Relaxed crystal structures

BiI3 (P-31m), relaxed in r2SCAN+rVV10:
{"group": "P-31m", "cell": {"a": 7.532, "c": 7.001}, "sites": [["Bi", "2c", "1/3", "2/3", 0], ["I", "6k", 0.3336, 0, 0.2572]]}

Cs2AgBiI6 (I4/m), relaxed in r2SCAN+rVV10:
{"group": "I4/m", "cell": {"a": 8.307, "c": 12.416}, "sites": [["Cs", "4d", 0, 0.5, 0.25], ["Bi", "2a", 0, 0, 0], ["Ag", "2b", 0, 0, 0.5], ["I", "4e", 0, 0, 0.2486], ["I", "8h", 0.2043, 0.3076, 0]]}

Ca3Bi2I6 (R-3m), relaxed in r2SCAN+rVV10:
{"group": "R-3m", "cell": {"a": 4.426, "c": 77.704}, "sites": [["Bi", "6c", 0, 0, 0.3227], ["Ca", "3b", 0, 0, 0.5], ["Ca", "6c", 0, 0, 0.4096], ["I", "6c", 0, 0, 0.0532], ["I", "6c", 0, 0, 0.234], ["I", "6c", 0, 0, 0.1436]]}

Bi2Sn3I6 (R-3m), relaxed in r2SCAN+rVV10:
{"group": "R-3m", "cell": {"a": 4.444, "c": 77.064}, "sites": [["Bi", "6c", 0, 0, 0.3227], ["Sn", "3b", 0, 0, 0.5], ["Sn", "6c", 0, 0, 0.4083], ["I", "6c", 0, 0, 0.0505], ["I", "6c", 0, 0, 0.2341], ["I", "6c", 0, 0, 0.1423]]}

SrBiSnI4 (R-3m), relaxed in r2SCAN+rVV10:
{"group": "R-3m", "cell": {"a": 4.557, "c": 97.438}, "sites": [["Bi", "6c", 0, 0, 0.3251], ["Sn", "6c", 0, 0, 0.3905], ["Sr", "6c", 0, 0, 0.463], ["I", "6c", 0, 0, 0.0384], ["I", "6c", 0, 0, 0.2576], ["I", "6c", 0, 0, 0.1101], ["I", "6c", 0, 0, 0.1841]]}

Sr2Bi2Sn3I10 (R-3m), relaxed in r2SCAN+rVV10:
{"group": "R-3m", "cell": {"a": 4.541, "c": 118.889}, "sites": [["Bi", "6c", 0, 0, 0.3401], ["Sn", "6c", 0, 0, 0.3807], ["Sn", "3b", 0, 0, 0.5], ["Sr", "6c", 0, 0, 0.4403], ["I", "6c", 0, 0, 0.032], ["I", "6c", 0, 0, 0.2706], ["I", "6c", 0, 0, 0.0909], ["I", "6c", 0, 0, 0.2102], ["I", "6c", 0, 0, 0.1513]]}

Ag3BiI6 (C2/m), relaxed in r2SCAN+rVV10:
{"group": "C2/m", "cell": {"a": 7.479, "b": 12.888, "c": 7.464, "beta": 110.01}, "sites": [["Bi", "2b", 0, 0.5, 0], ["Ag", "4g", 0, 0.1606, 0], ["Ag", "2c", 0, 0, 0.5], ["I", "4i", 0.2539, 0, 0.2576], ["I", "8j", 0.2591, 0.3314, 0.2525]]}

Sr2Bi2Sn3I10 (R3m), relaxed in r2SCAN+rVV10:
{"group": "R3m", "cell": {"a": 4.542, "c": 118.761}, "sites": [["Bi", "3a", 0, 0, 0.3401], ["Bi", "3a", 0, 0, 0.6599], ["Sn", "3a", 0, 0, 0.3807], ["Sn", "3a", 0, 0, 0.5001], ["Sn", "3a", 0, 0, 0.2862], ["Sr", "3a", 0, 0, 0.4404], ["Sr", "3a", 0, 0, 0.5598], ["I", "3a", 0, 0, 0.032], ["I", "3a", 0, 0, 0.7294], ["I", "3a", 0, 0, 0.0909], ["I", "3a", 0, 0, 0.7899], ["I", "3a", 0, 0, 0.1514], ["I", "3a", 0, 0, 0.8488], ["I", "3a", 0, 0, 0.2104], ["I", "3a", 0, 0, 0.9093], ["I", "3a", 0, 0, 0.6043], ["I", "3a", 0, 0, 0.9683]]}
